Relaxed structures from a DFT study of an O vacancy holding one H in amorphous In-Ga oxide (In:Ga = 1:1)

They can include metastable forms and reference structures, such as a clean host or a free molecule. Learned potentials proposed many of the starting structures, and made any amorphous part.

A periodic cell (Ga36HIn36O107, charge +1), relaxed in HSE06:
180
Lattice="13.1988 0 0 0 13.1988 0 0 0 13.1988" pbc="T T T"
O 6.286 3.512 0.089
In 12.376 9.679 0.084
Ga 7.412 12.257 0.124
In 7.002 7.552 0.298
In 4.865 10.017 0.298
O 0.637 3.802 0.411
Ga 10.45 12.945 0.401
Ga 6.012 1.674 0.513
Ga 5.069 4.794 0.535
O 2.275 6.182 0.652
O 9.002 6.899 0.655
O 3 9.032 0.666
O 11.75 11.692 0.873
O 1.429 11.861 0.988
In 12.374 4.947 1.246
O 12.907 1.157 1.314
In 8.927 2.871 1.31
O 10.954 3.435 1.286
O 6.557 9.248 1.398
O 5.824 6.152 1.567
O 3.934 11.242 1.601
O 9.76 0.895 1.663
O 4.768 0.975 1.723
O 0.519 9.356 1.68
Ga 13.118 12.577 1.718
O 3.86 4.063 1.807
O 11.97 6.838 1.828
O 10.647 9.259 1.831
Ga 2.256 10.314 1.835
Ga 10.191 7.494 1.915
O 7.038 12.23 1.927
O 7.21 1.996 2.13
Ga 11.879 2.273 2.373
Ga 3.999 2.363 2.592
In 2.846 5.867 2.622
Ga 13.194 7.942 2.742
O 8.347 4.224 2.921
In 5.138 12.27 2.865
O 12.958 3.691 3.037
In 8.288 0.285 3.18
Ga 6.86 9.379 3.178
O 2.391 1.796 3.291
Ga 5.846 6.334 3.439
O 1.104 6.695 3.482
In 10.625 10.332 3.547
O 12.907 12.331 3.512
O 9.802 6.898 3.62
O 4.168 7.096 3.649
Ga 6.931 3.134 3.678
O 2.305 10.159 3.701
O 11.338 1.604 3.935
Ga 1.275 3.17 3.851
O 6.986 7.676 3.892
O 5.437 10.236 3.912
O 9.895 12.249 3.865
O 5.13 2.592 4.038
Ga 9.352 5.17 4.091
O 12.47 8.969 4.088
O 8.53 9.778 4.148
O 2.497 4.498 4.237
Ga 11.436 13.034 4.533
O 8.019 1.904 4.617
O 6.145 4.861 4.56
O 4.279 12.94 4.628
In 3.91 9.001 4.673
In 0.606 10.833 4.68
O 7.049 12.487 4.697
O 10.568 4.276 5.106
In 2.525 0.773 5.154
In 8.667 7.85 5.21
O 0.844 2.212 5.42
In 4.272 3.774 5.513
In 1.412 6.161 5.525
O 11.669 10.909 5.455
In 11.971 2.669 5.634
O 8.489 5.841 5.721
O 2.435 8.069 5.789
In 7.928 10.97 5.798
Ga 5.642 12.942 5.85
O 1.528 12.335 5.921
In 12.084 8.694 6.094
O 11.626 0.434 6.226
O 0.031 4.516 6.334
Ga 7.766 1.853 6.427
Ga 6.884 5.223 6.511
O 3.26 2.156 6.61
O 10.186 8.396 6.583
O 6.024 1.313 6.703
O 2.908 5.052 6.687
O 5.52 6.725 6.671
O 4.896 9.494 6.652
O 0.618 9.865 6.678
O 8.058 3.598 6.841
Ga 9.728 4.33 6.76
O 7.631 8.935 6.831
O 0.071 7.195 6.875
O 5.464 4.202 7.17
O 6.455 11.723 7.211
In 1.59 3.349 7.279
H 0.159 10.433 7.329
O 10.944 3.007 7.404
O 9.308 11.266 7.376
O 3.996 12.607 7.386
Ga 6.007 8.279 7.481
Ga 2.035 8.748 7.463
In 11.388 12.012 7.473
O 8.744 0.89 7.643
Ga 2.209 11.996 7.57
Ga 4.096 6.041 7.694
Ga 4.808 10.913 7.849
In 12.367 5.654 7.969
O 10.292 5.503 8.069
O 2.918 10.343 8.058
In 9.205 9.28 8.247
In 4.643 1.27 8.288
O 7.303 5.556 8.436
O 2.955 7.38 8.36
Ga 10.199 1.748 8.472
In 7.892 12.426 8.739
O 1.013 4.847 8.818
O 11.326 0.397 9.004
O 1.079 2.21 9.008
Ga 5.914 4.262 9.033
O 1.138 12.287 9.024
Ga 8.88 6.079 9.142
O 4.482 3.029 9.266
O 5.927 8.204 9.323
O 1.144 9.049 9.315
O 4.617 5.577 9.42
O 9.381 7.773 9.613
O 6.279 0.381 9.664
In 1.5 6.877 9.734
O 4.931 10.787 9.733
O 12.547 6.794 9.79
O 8.209 10.5 9.751
In 12.844 10.635 9.753
O 3.406 0.628 9.941
Ga 1.567 0.676 9.896
O 9.546 2.564 9.989
Ga 0.778 3.687 10.236
In 2.899 9.859 10.247
O 6.793 3.456 10.485
O 8.89 13.094 10.46
In 6.558 9.651 10.711
O 11.099 11.346 10.743
Ga 10.721 13.149 10.669
In 7.771 1.605 10.834
In 4.94 6.955 10.846
O 8.981 5.444 10.908
O 12.384 3.183 11.048
In 4.831 12.664 11.053
In 3.987 2.727 11.199
O 2.919 7.832 11.169
In 10.459 3.876 11.345
O 1.094 5.491 11.355
O 1.935 2.972 11.534
O 0.978 0.342 11.641
Ga 12.694 6.527 11.602
In 9.502 10.321 11.56
O 0.458 10.575 11.717
O 3.188 11.325 11.712
In 9.663 7.24 11.84
Ga 7.411 4.458 11.903
O 8.099 8.77 11.97
O 10.94 8.854 12.042
O 6.413 6.002 12.12
O 5.406 8.542 12.133
O 11.183 0.793 12.237
O 4.848 1.228 12.235
O 3.899 4.636 12.268
O 6.138 11.354 12.273
Ga 1.543 11.915 12.337
O 11.327 5.637 12.399
O 8.821 3.405 12.54
O 0.299 7.869 12.547
In 13.171 1.959 12.582
Ga 2.061 4.618 12.728
O 7.414 0.835 12.796
Ga 2.092 7.785 12.918
O 9.138 11.72 13.062

A periodic cell (Ga36HIn36O107, charge +1), relaxed in r2SCAN:
180
Lattice="13.1988 0 0 0 13.1988 0 0 0 13.1988" pbc="T T T"
O 9.075 11.711 0.02
O 6.296 3.519 0.051
In 12.314 9.584 0.087
Ga 7.35 12.287 0.14
In 7.026 7.571 0.244
In 4.889 9.996 0.297
Ga 10.417 12.958 0.357
Ga 6.025 1.701 0.465
O 0.633 3.794 0.55
Ga 5.078 4.819 0.461
O 9.012 6.878 0.512
O 2.236 6.176 0.643
O 3.006 9.017 0.633
O 1.313 11.816 0.893
O 11.579 11.666 1.108
In 8.876 3.014 1.318
O 12.886 1.128 1.414
O 6.611 9.28 1.355
O 5.825 6.179 1.519
O 10.706 9.147 1.536
O 3.879 11.314 1.469
O 4.767 0.996 1.649
O 10.911 3.471 1.602
In 12.502 4.822 1.721
O 0.506 9.331 1.668
O 9.889 0.936 1.791
O 3.874 4.077 1.767
O 11.996 6.792 1.782
Ga 10.194 7.392 1.796
Ga 2.243 10.32 1.757
Ga 13.09 12.544 1.769
O 7.039 12.276 1.957
O 7.227 2.015 2.123
Ga 11.535 1.937 2.426
Ga 4.03 2.382 2.55
In 2.866 5.886 2.598
Ga 13.136 7.967 2.772
In 5.099 12.267 2.795
O 8.22 4.345 2.883
Ga 6.936 9.443 3.147
In 10.82 10.527 3.056
In 8.3 0.357 3.199
O 2.467 1.726 3.3
O 12.921 3.532 3.321
Ga 5.875 6.374 3.393
O 1.01 6.634 3.436
O 9.794 6.918 3.517
O 12.731 12.075 3.51
O 4.185 7.117 3.598
O 2.375 10.141 3.61
Ga 6.9 3.18 3.669
O 5.447 10.28 3.778
Ga 1.383 3.086 3.871
O 6.999 7.727 3.868
O 5.133 2.581 4.021
O 12.354 9.109 4.043
O 8.67 9.794 3.972
Ga 9.255 5.243 4.063
O 9.922 12.169 4.076
O 11.43 1.408 4.154
O 2.531 4.501 4.196
O 6.111 4.894 4.538
O 8.055 2.006 4.606
In 3.984 9.018 4.638
O 4.432 12.917 4.626
In 0.738 10.792 4.694
O 7.238 12.518 4.724
Ga 11.513 12.859 4.888
O 10.516 4.367 5.03
In 8.75 7.931 5.149
In 2.727 0.779 5.227
In 12.103 3.006 5.38
O 0.93 2.27 5.51
In 4.286 3.822 5.481
In 1.433 6.208 5.501
In 8.526 11.188 5.596
O 8.472 5.908 5.691
O 2.487 8.045 5.708
O 1.559 12.41 5.748
O 11.865 11.094 5.784
Ga 5.801 12.845 5.849
In 12.18 8.983 6.186
O 0.033 4.699 6.293
Ga 7.744 1.893 6.418
Ga 6.883 5.286 6.49
O 10.311 8.348 6.544
O 11.658 0.33 6.58
O 3.33 2.213 6.635
O 5.525 6.769 6.6
O 4.913 9.528 6.579
O 6.035 1.281 6.681
Ga 9.759 4.267 6.735
O 2.899 5.07 6.682
O 0.813 10.052 6.717
O 7.719 8.903 6.786
O 8.06 3.63 6.855
O 0.174 7.388 6.925
O 5.473 4.224 7.139
O 11.021 2.949 7.215
O 6.484 11.689 7.207
In 1.591 3.391 7.278
O 3.878 12.568 7.332
Ga 6.067 8.336 7.39
Ga 1.963 8.719 7.39
O 9.472 11.274 7.422
Ga 2.043 11.763 7.402
O 8.793 0.833 7.501
Ga 4.128 6.084 7.641
Ga 10.58 1.286 7.78
Ga 4.798 10.945 7.803
In 12.353 5.849 7.936
In 11.989 11.841 7.887
O 10.318 5.416 8.08
O 2.962 10.286 8.094
In 4.579 1.201 8.239
In 9.28 9.28 8.173
O 2.989 7.403 8.302
O 7.239 5.598 8.399
O 0.867 12.394 8.663
In 7.93 12.388 8.657
O 0.915 4.888 8.828
O 1.051 2.252 8.995
Ga 5.873 4.226 8.998
Ga 8.844 6.062 9.05
O 11.383 0.319 9.116
O 4.459 2.978 9.243
O 5.923 8.225 9.252
O 4.57 5.55 9.382
O 1.215 8.925 9.383
O 9.421 7.73 9.522
O 6.222 0.339 9.588
In 1.615 6.799 9.727
O 8.243 10.467 9.685
O 4.952 10.802 9.727
Ga 1.414 0.599 9.754
O 12.569 7.033 9.799
O 3.27 0.597 9.926
In 12.432 9.445 9.901
O 9.637 2.229 10.206
Ga 0.721 3.667 10.237
In 2.97 9.787 10.181
O 6.827 3.443 10.414
O 8.789 12.931 10.529
Ga 10.496 0.539 10.702
In 6.578 9.661 10.657
In 7.64 1.518 10.765
O 8.882 5.425 10.798
In 4.983 6.952 10.778
In 4.744 12.624 11.002
O 12.359 3.211 11.091
In 3.879 2.659 11.159
O 2.971 7.758 11.179
In 10.404 3.888 11.257
O 11.039 11.89 11.299
O 1.067 5.457 11.359
H 11.974 11.596 11.411
O 0.82 0.312 11.535
In 9.436 10.562 11.486
O 1.844 2.945 11.6
Ga 12.705 6.48 11.603
O 11.013 9.027 11.638
O 3.028 11.293 11.624
In 9.672 7.305 11.672
O 0.107 10.62 11.697
Ga 7.422 4.477 11.833
O 8.161 8.856 11.938
O 4.921 1.216 12.139
O 6.365 5.983 12.099
O 5.441 8.552 12.09
O 3.85 4.587 12.242
O 11.178 5.76 12.162
Ga 1.368 11.865 12.21
O 6.104 11.386 12.267
O 11.089 1.066 12.427
O 0.303 7.898 12.464
In 13.14 1.974 12.644
O 8.855 3.591 12.603
O 7.477 0.872 12.82
Ga 2.027 4.582 12.769
Ga 2.099 7.763 12.894

A periodic cell (Ga36HIn36O107, charge +1), relaxed in HSE06:
180
Lattice="13.1988 0 0 0 13.1988 0 0 0 13.1988" pbc="T T T"
O 6.284 3.514 0.043
In 12.331 9.555 0.067
Ga 7.334 12.291 0.131
In 7.031 7.563 0.244
In 4.908 9.974 0.318
Ga 10.408 12.945 0.353
Ga 6.002 1.703 0.45
O 0.606 3.796 0.528
Ga 5.069 4.805 0.473
O 9.024 6.919 0.505
O 3.011 9.018 0.613
O 2.25 6.167 0.651
O 1.314 11.805 0.875
O 11.583 11.673 1.109
In 8.87 3.053 1.343
O 12.877 1.124 1.399
O 6.616 9.259 1.369
O 5.839 6.166 1.517
O 10.757 9.135 1.535
O 3.882 11.3 1.457
O 4.773 1.01 1.667
O 10.908 3.454 1.65
In 12.504 4.79 1.746
O 0.511 9.312 1.655
Ga 2.244 10.307 1.742
Ga 13.105 12.546 1.749
O 9.875 0.923 1.788
O 3.882 4.079 1.796
O 11.998 6.754 1.82
Ga 10.206 7.393 1.801
O 7.019 12.297 1.952
O 7.236 2.036 2.12
Ga 11.505 1.889 2.41
Ga 4.04 2.388 2.578
In 2.867 5.88 2.611
Ga 13.148 7.954 2.77
In 5.077 12.261 2.78
O 8.223 4.355 2.908
In 10.914 10.531 3.021
In 8.274 0.373 3.178
Ga 6.934 9.446 3.166
O 12.973 3.563 3.348
O 2.496 1.724 3.356
Ga 5.875 6.378 3.39
O 1.036 6.646 3.454
O 9.768 6.939 3.515
O 12.774 12.06 3.492
O 4.187 7.127 3.577
O 2.381 10.128 3.596
Ga 6.903 3.191 3.681
O 5.433 10.278 3.765
Ga 1.412 3.083 3.922
O 6.982 7.734 3.882
O 5.144 2.6 4.039
O 12.384 9.115 4.035
O 8.663 9.792 3.984
O 9.997 12.16 4.016
O 11.484 1.406 4.149
Ga 9.251 5.27 4.077
O 2.556 4.505 4.215
O 6.109 4.906 4.543
O 8.043 1.998 4.601
In 3.986 9.011 4.636
O 4.497 12.914 4.633
In 0.769 10.786 4.691
O 7.338 12.512 4.755
Ga 11.572 12.858 4.869
O 10.52 4.389 5.025
In 8.722 7.943 5.163
In 2.79 0.755 5.258
In 12.113 3.045 5.353
O 0.919 2.285 5.544
In 4.292 3.827 5.499
In 1.437 6.212 5.514
In 8.719 11.231 5.529
O 8.465 5.92 5.694
O 2.497 8.037 5.714
O 1.585 12.406 5.728
O 11.872 11.092 5.774
Ga 5.878 12.822 5.84
In 12.177 8.996 6.173
O 0.039 4.722 6.298
Ga 7.743 1.897 6.416
Ga 6.88 5.292 6.499
O 10.292 8.431 6.514
O 11.638 0.288 6.575
O 3.333 2.217 6.636
O 5.497 6.75 6.631
O 4.896 9.525 6.586
O 6.048 1.257 6.687
Ga 9.769 4.266 6.727
O 2.891 5.055 6.7
O 0.821 10.05 6.696
O 8.073 3.634 6.83
O 7.697 8.805 6.838
O 0.153 7.401 6.91
O 5.487 4.207 7.144
O 11.017 2.931 7.172
O 6.44 11.697 7.245
In 1.58 3.392 7.282
Ga 6.03 8.322 7.408
Ga 1.965 8.722 7.386
O 9.446 11.264 7.424
Ga 2.024 11.766 7.402
O 3.831 12.578 7.35
O 8.787 0.837 7.5
Ga 10.578 1.272 7.741
Ga 4.108 6.068 7.665
Ga 4.77 10.956 7.802
In 12.362 5.865 7.933
In 11.975 11.836 7.905
O 10.334 5.418 8.064
O 2.944 10.287 8.097
In 4.585 1.193 8.238
In 9.236 9.274 8.168
O 2.958 7.385 8.303
O 7.252 5.584 8.399
O 0.848 12.412 8.648
In 7.91 12.382 8.643
O 0.894 4.893 8.836
O 1.045 2.263 8.993
Ga 5.879 4.222 9.005
Ga 8.856 6.059 9.04
O 11.356 0.333 9.105
O 4.49 2.956 9.262
O 5.889 8.231 9.273
O 4.581 5.546 9.396
O 1.217 8.932 9.397
O 9.431 7.729 9.506
O 6.198 0.334 9.598
Ga 1.409 0.607 9.743
In 1.605 6.81 9.736
O 8.227 10.467 9.692
O 4.931 10.798 9.733
O 12.581 7.047 9.791
O 3.26 0.608 9.923
In 12.438 9.463 9.893
Ga 0.698 3.67 10.235
In 2.971 9.785 10.176
O 9.611 2.242 10.278
O 6.848 3.445 10.417
O 8.766 12.948 10.491
Ga 10.47 0.544 10.691
In 7.617 1.509 10.75
In 6.562 9.668 10.659
O 8.884 5.432 10.787
In 4.991 6.957 10.78
In 4.72 12.624 11.002
O 12.34 3.226 11.101
In 3.851 2.643 11.154
O 2.981 7.755 11.175
In 10.388 3.904 11.278
O 11.004 11.873 11.254
O 1.064 5.469 11.358
H 11.93 11.582 11.403
O 0.815 0.321 11.525
In 9.43 10.541 11.482
O 1.826 2.952 11.587
Ga 12.704 6.49 11.591
O 11.017 9.021 11.628
O 2.992 11.305 11.584
In 9.666 7.309 11.657
O 0.073 10.633 11.698
Ga 7.417 4.481 11.835
O 8.157 8.852 11.92
O 11.171 5.784 12.131
O 6.362 5.987 12.097
O 5.452 8.55 12.099
O 4.87 1.204 12.151
Ga 1.347 11.868 12.192
O 3.834 4.547 12.268
O 6.081 11.382 12.276
O 11.098 1.028 12.419
O 0.318 7.888 12.464
In 13.127 1.972 12.627
O 8.866 3.683 12.66
O 7.44 0.87 12.8
Ga 2.012 4.58 12.765
Ga 2.115 7.747 12.892
O 9.059 11.719 13.192

A periodic cell (Ga36HIn36O107, charge +1), relaxed in r2SCAN:
180
Lattice="13.1988 0 0 0 13.1988 0 0 0 13.1988" pbc="T T T"
O 6.288 3.465 0.021
Ga 7.504 12.201 0.06
In 7.028 7.548 0.269
In 12.278 9.661 0.313
In 4.812 10.022 0.277
Ga 10.542 12.912 0.349
O 0.687 3.823 0.447
Ga 6.068 1.626 0.501
Ga 5.109 4.758 0.547
O 9.045 6.914 0.643
O 2.288 6.188 0.685
O 2.979 9.036 0.757
O 11.781 11.712 1.044
O 1.581 11.893 1.137
O 11.023 3.494 1.21
O 12.96 1.151 1.282
In 8.986 2.908 1.286
In 12.458 5.034 1.29
O 6.554 9.247 1.364
O 9.779 0.93 1.488
O 5.861 6.128 1.55
O 4.833 0.936 1.745
O 3.889 4.03 1.801
O 0.544 9.397 1.812
O 4.056 11.101 1.825
Ga 0.02 12.584 1.798
O 12.01 6.926 1.885
Ga 10.208 7.516 1.926
O 10.625 9.295 1.854
O 7.143 12.206 1.858
Ga 2.29 10.299 2.012
O 7.253 2.001 2.106
Ga 11.97 2.338 2.286
Ga 4.04 2.329 2.604
In 2.882 5.916 2.651
O 8.338 4.252 2.876
Ga 13.182 8.024 2.903
In 5.279 12.302 2.908
In 8.363 0.316 3.109
O 13.014 3.747 3.058
Ga 6.942 9.292 3.107
O 2.422 1.782 3.292
Ga 5.897 6.32 3.424
O 1.148 6.762 3.522
O 9.85 6.899 3.621
O 4.248 7.144 3.637
In 10.592 10.389 3.639
O 13.135 12.473 3.605
Ga 6.945 3.135 3.668
O 10.004 12.366 3.655
O 11.333 1.696 3.802
Ga 1.345 3.182 3.842
O 7.118 7.601 3.822
O 2.31 10.151 3.881
O 5.167 2.545 4.064
Ga 9.338 5.186 4.054
O 8.543 9.786 4.139
O 5.693 10.158 4.147
O 12.377 9.165 4.159
O 2.549 4.527 4.255
Ga 11.539 13.132 4.433
O 8.058 1.936 4.613
O 6.16 4.85 4.556
O 6.968 12.552 4.564
O 4.237 12.912 4.655
In 3.929 8.988 4.756
In 0.512 10.821 4.907
O 10.55 4.294 5.077
In 2.459 0.715 5.179
In 8.773 7.866 5.218
H 12.314 6.694 5.286
O 0.872 2.242 5.412
In 11.985 2.792 5.542
In 4.301 3.789 5.534
O 11.583 11.339 5.458
In 1.381 6.132 5.575
O 8.493 5.844 5.708
In 7.344 10.727 5.668
Ga 5.658 13.12 5.767
O 2.495 7.959 5.855
O 11.518 0.771 6.093
In 12.234 8.271 6.139
O 1.369 12.395 6.052
O 0.067 4.532 6.344
Ga 7.847 1.901 6.429
Ga 6.896 5.248 6.536
O 10.265 8.618 6.528
O 3.292 2.135 6.6
Ga 9.762 4.445 6.749
O 5.46 6.706 6.679
O 4.946 9.514 6.687
O 6.099 1.357 6.767
O 2.929 5.037 6.753
O 7.587 8.832 6.825
O 0.384 9.777 6.782
O 8.161 3.608 6.943
O 5.584 4.093 7.143
O 6.283 11.825 7.144
In 10.812 12.389 7.138
O 9.039 11.284 7.225
In 1.62 3.293 7.307
O 0.473 7.128 7.44
Ga 1.807 8.701 7.436
O 11.096 3.234 7.496
O 3.773 12.613 7.474
O 8.908 0.89 7.576
Ga 5.969 8.227 7.556
Ga 3.994 6.169 7.736
Ga 1.996 11.889 7.661
Ga 4.663 10.967 7.812
O 10.286 5.719 7.973
O 2.817 10.271 8.043
In 12.367 5.504 8.052
In 9.188 9.343 8.17
In 4.581 1.237 8.28
Ga 10.295 1.9 8.446
O 7.301 5.632 8.432
O 3.007 7.561 8.502
In 7.805 12.436 8.656
O 11.361 0.41 8.823
O 1.041 4.744 8.856
Ga 5.891 4.245 8.991
O 1.119 2.113 9.066
Ga 8.886 6.166 9.13
O 0.989 12.17 9.184
O 4.448 3.009 9.264
O 4.595 5.553 9.387
O 5.845 8.146 9.381
O 9.377 7.873 9.605
O 1.103 9.057 9.56
O 6.292 0.385 9.657
In 1.412 6.847 9.661
O 8.13 10.506 9.68
O 4.922 10.775 9.693
O 12.442 6.668 9.887
Ga 1.587 0.575 9.967
O 3.419 0.565 9.99
O 9.636 2.563 10.016
O 11.051 11.177 10.05
In 12.998 10.525 10.078
In 3.071 9.669 10.194
Ga 0.84 3.62 10.28
O 6.825 3.442 10.422
O 8.947 13.039 10.353
Ga 10.783 13.053 10.472
In 6.55 9.588 10.716
In 7.849 1.587 10.81
O 9.055 5.475 10.875
In 4.857 6.826 10.943
O 12.431 3.133 11.081
In 4.851 12.614 11.06
In 4.059 2.715 11.227
O 2.893 7.757 11.242
In 10.531 3.921 11.39
O 1.126 5.477 11.37
In 9.523 10.321 11.365
O 2.002 2.961 11.601
Ga 12.746 6.502 11.682
O 1.141 0.294 11.753
Ga 7.445 4.448 11.844
In 9.735 7.284 11.831
O 3.242 11.17 11.785
O 8.129 8.78 11.955
O 10.996 8.963 11.986
O 0.315 10.691 12.05
O 11.351 0.527 12.071
O 6.48 5.988 12.094
O 3.956 4.716 12.239
O 5.385 8.498 12.152
O 6.173 11.313 12.249
O 4.854 1.175 12.27
O 8.838 3.388 12.494
O 11.35 5.658 12.491
Ga 1.656 11.856 12.489
In 0.1 1.936 12.591
O 0.267 7.881 12.64
O 7.45 0.788 12.739
Ga 2.109 4.641 12.752
O 9.244 11.687 12.918
Ga 2.068 7.813 12.979

A periodic cell (Ga36HIn36O107, charge +1), relaxed in HSE06:
180
Lattice="13.1988 0 0 0 13.1988 0 0 0 13.1988" pbc="T T T"
O 6.27 3.471 0.025
Ga 7.496 12.222 0.035
In 7.032 7.533 0.263
In 12.291 9.661 0.313
In 4.846 10.013 0.301
Ga 10.529 12.906 0.33
O 0.665 3.839 0.426
Ga 6.063 1.637 0.492
Ga 5.083 4.75 0.563
O 2.316 6.197 0.69
O 9.048 6.939 0.654
O 2.991 9.062 0.73
O 11.784 11.715 1.008
O 1.578 11.892 1.125
O 11.036 3.484 1.243
O 12.973 1.153 1.26
In 9.009 2.894 1.312
In 12.434 5.037 1.265
O 6.563 9.22 1.371
O 9.741 0.901 1.473
O 5.877 6.112 1.544
O 4.82 0.977 1.745
O 3.89 4.054 1.848
O 0.553 9.383 1.8
O 4.07 11.106 1.822
O 7.107 12.237 1.827
Ga 0.012 12.583 1.776
O 12.013 6.915 1.895
Ga 10.216 7.522 1.939
O 10.644 9.296 1.883
Ga 2.295 10.301 1.998
O 7.255 2.007 2.1
Ga 12.042 2.361 2.292
Ga 4.035 2.354 2.633
In 2.87 5.923 2.667
O 8.365 4.222 2.91
Ga 13.184 8.024 2.904
In 5.255 12.35 2.882
O 13.062 3.771 3.039
In 8.345 0.294 3.093
Ga 6.941 9.259 3.115
O 2.427 1.807 3.337
Ga 5.903 6.305 3.418
O 1.156 6.778 3.543
O 9.85 6.89 3.626
O 4.258 7.141 3.618
O 9.992 12.361 3.646
O 13.108 12.444 3.577
Ga 6.954 3.123 3.674
In 10.584 10.387 3.655
O 11.394 1.695 3.789
O 7.133 7.575 3.82
Ga 1.351 3.207 3.886
O 2.315 10.14 3.865
O 5.169 2.566 4.081
Ga 9.35 5.182 4.078
O 8.534 9.775 4.148
O 12.388 9.175 4.152
O 5.689 10.102 4.159
O 2.557 4.546 4.284
Ga 11.53 13.126 4.406
O 6.938 12.517 4.537
O 8.033 1.889 4.611
O 6.17 4.85 4.565
O 4.237 12.934 4.645
In 3.925 8.974 4.744
In 0.519 10.827 4.885
O 10.562 4.284 5.092
In 2.472 0.736 5.203
In 8.781 7.859 5.219
H 12.309 6.714 5.304
O 0.861 2.261 5.443
O 11.572 11.328 5.447
In 11.972 2.766 5.563
In 4.309 3.795 5.556
In 1.389 6.143 5.589
O 8.509 5.849 5.724
In 7.294 10.695 5.653
Ga 5.661 13.111 5.756
O 2.522 7.951 5.86
O 1.391 12.394 6.026
O 11.488 0.749 6.066
In 12.238 8.302 6.126
Ga 7.833 1.893 6.426
O 0.063 4.554 6.362
Ga 6.909 5.24 6.543
O 10.267 8.611 6.53
O 3.28 2.152 6.617
O 5.467 6.699 6.707
O 4.946 9.518 6.694
O 6.086 1.344 6.763
Ga 9.774 4.421 6.763
O 2.931 5.032 6.772
O 7.584 8.83 6.815
O 0.41 9.781 6.75
O 8.157 3.604 6.902
O 6.281 11.818 7.131
In 10.78 12.383 7.104
O 5.585 4.101 7.161
O 9.033 11.274 7.236
In 1.605 3.315 7.315
O 0.484 7.157 7.428
Ga 1.822 8.7 7.427
O 11.063 3.177 7.485
O 3.77 12.615 7.478
O 8.874 0.885 7.582
Ga 5.966 8.231 7.552
Ga 1.993 11.882 7.642
Ga 4.003 6.153 7.752
Ga 4.659 10.97 7.815
In 12.388 5.564 8.048
O 10.313 5.675 7.998
O 2.816 10.273 8.042
In 9.175 9.336 8.161
In 4.58 1.24 8.281
O 7.329 5.613 8.436
Ga 10.268 1.869 8.462
O 3.007 7.547 8.504
In 7.798 12.416 8.649
O 11.32 0.366 8.806
O 1.025 4.758 8.866
Ga 5.912 4.245 9.01
O 1.104 2.127 9.058
Ga 8.907 6.166 9.133
O 0.984 12.184 9.157
O 4.501 2.988 9.301
O 4.616 5.553 9.405
O 5.873 8.164 9.378
O 6.279 0.36 9.646
O 9.394 7.877 9.583
O 1.113 9.082 9.568
In 1.429 6.868 9.676
O 8.138 10.498 9.689
O 4.915 10.77 9.693
O 12.48 6.707 9.885
Ga 1.576 0.586 9.95
O 3.406 0.579 9.983
O 9.63 2.539 10.037
In 13.015 10.551 10.079
O 11.061 11.156 10.095
In 3.06 9.694 10.201
Ga 0.811 3.628 10.275
O 8.928 13.04 10.328
O 6.876 3.445 10.422
Ga 10.759 13.027 10.468
In 6.556 9.608 10.721
In 7.823 1.568 10.776
O 9.081 5.49 10.874
In 4.898 6.874 10.907
O 12.409 3.15 11.091
In 4.833 12.617 11.053
In 4.01 2.689 11.234
O 2.922 7.775 11.236
In 10.508 3.923 11.388
O 1.134 5.497 11.369
In 9.531 10.288 11.375
O 1.964 2.956 11.587
O 1.118 0.298 11.732
Ga 12.754 6.52 11.679
O 3.218 11.203 11.747
In 9.733 7.271 11.848
Ga 7.423 4.431 11.879
O 8.13 8.762 11.941
O 10.983 8.939 12.031
O 0.315 10.695 12.046
O 11.33 0.517 12.054
O 6.472 5.991 12.08
O 5.404 8.515 12.151
O 6.156 11.319 12.248
O 4.843 1.167 12.263
O 3.929 4.644 12.274
O 11.365 5.663 12.48
Ga 1.645 11.87 12.478
In 0.093 1.943 12.574
O 8.853 3.459 12.552
O 0.29 7.885 12.638
O 7.434 0.804 12.71
Ga 2.093 4.651 12.752
O 9.225 11.688 12.889
Ga 2.09 7.814 12.974
